Relaxed surfaces of PdTe5 (P-3m1)

Miller indices refer to the conventional cell with roughly a = 4.1 Å, c = 11.5 Å. A slab's termination, or an adsorbate's site, needn't be the most stable one. Unless it was free, the lattice is the bulk crystal's, which may come from another functional.

A (11-22) slab (6 Pd and 30 Te atoms), relaxed in r2SCAN with the first 14 atoms held:
36
Lattice="7.241 0 0 0 12.1064 0 0 0 25.8487" pbc="T T F"
Te 4.827 0.664 10.862
Te 1.207 7.265 11.063
Te 0 2.444 11.517
Pd 3.62 8.497 11.517
Te 6.034 9.73 11.971
Te 2.414 4.225 12.172
Te 1.207 12.048 12.824
Te 4.827 6.543 13.025
Te 3.62 1.722 13.479
Pd 0 7.776 13.479
Te 2.414 9.008 13.932
Te 6.034 3.503 14.134
Te 4.827 11.326 14.785
Te 1.207 5.821 14.987
Te 1.383 8.737 7.394
Te 2.292 0.309 7.568
Te 7.159 4.682 7.636
Te 2.239 6.094 7.863
Pd 3.603 10.126 8.039
Te 5.911 11.293 8.472
Te 3.776 2.302 8.769
Te 4.85 8.078 9.131
Pd 0.002 9.275 9.69
Te 5.949 4.799 10.105
Te 2.217 10.644 10.438
Pd 3.61 7.06 15.369
Te 5.965 8.292 15.84
Te 4.913 4.969 16.51
Te 1.243 2.301 16.869
Pd 7.132 6.31 17.246
Te 4.139 11.329 17.502
Te 3.848 1.908 17.833
Te 2.336 7.396 17.769
Te 1.135 9.861 18.24
Te 0.325 4.049 18.711
Te 6.147 8.261 18.975

A (10-11) slab (10 Pd and 50 Te atoms), relaxed in r2SCAN with the first 30 atoms held:
60
Lattice="8.3612 0 0 2.0903 11.9246 0 0 0 31.528" pbc="T T F"
Te 2.09 1.773 12.313
Te 6.271 1.773 12.313
Te 4.181 5.755 12.315
Te 8.361 5.755 12.315
Pd 2.09 9.726 12.314
Pd 6.271 9.726 12.314
Te 4.181 10.611 13.863
Te 8.361 10.611 13.863
Te 4.181 3.214 14.039
Te 8.361 3.214 14.039
Te 2.09 7.742 14.215
Te 6.271 7.742 14.215
Te 4.181 0.674 15.763
Te 8.361 0.674 15.763
Te 2.09 4.655 15.765
Te 6.271 4.655 15.765
Pd 4.181 8.627 15.764
Pd 8.361 8.627 15.764
Te 2.09 9.512 17.313
Te 6.271 9.512 17.313
Te 2.09 2.115 17.489
Te 6.271 2.115 17.489
Te 4.181 6.642 17.665
Te 8.361 6.642 17.665
Te 4.181 3.556 19.215
Te 8.361 3.556 19.215
Pd 2.09 7.528 19.214
Pd 6.271 7.528 19.214
Te 4.181 11.499 19.212
Te 8.361 11.499 19.212
Te 8.357 6.545 6.927
Te 6.267 10.044 7.612
Te 2.1 10.056 7.598
Te 2.16 7.314 8.41
Te 6.202 7.301 8.434
Te 4.182 3.168 8.746
Te 8.366 2.983 8.878
Pd 4.182 10.768 9.12
Pd 8.365 10.78 9.11
Te 6.262 4.439 10.317
Te 2.097 4.459 10.345
Te 6.272 11.746 10.465
Te 2.094 11.776 10.45
Te 4.177 8.638 10.972
Te 8.366 8.68 10.978
Te 4.176 8.574 20.55
Te 8.365 8.616 20.555
Te 2.087 5.478 21.078
Te 6.27 5.508 21.063
Te 4.189 0.891 21.211
Te 8.354 0.87 21.183
Pd 4.176 6.474 22.418
Pd 8.36 6.486 22.408
Te 2.086 2.346 22.65
Te 6.27 2.161 22.782
Te 2.02 9.94 23.118
Te 6.34 9.953 23.094
Te 2.08 7.198 23.93
Te 6.275 7.21 23.916
Te 4.185 10.709 24.601
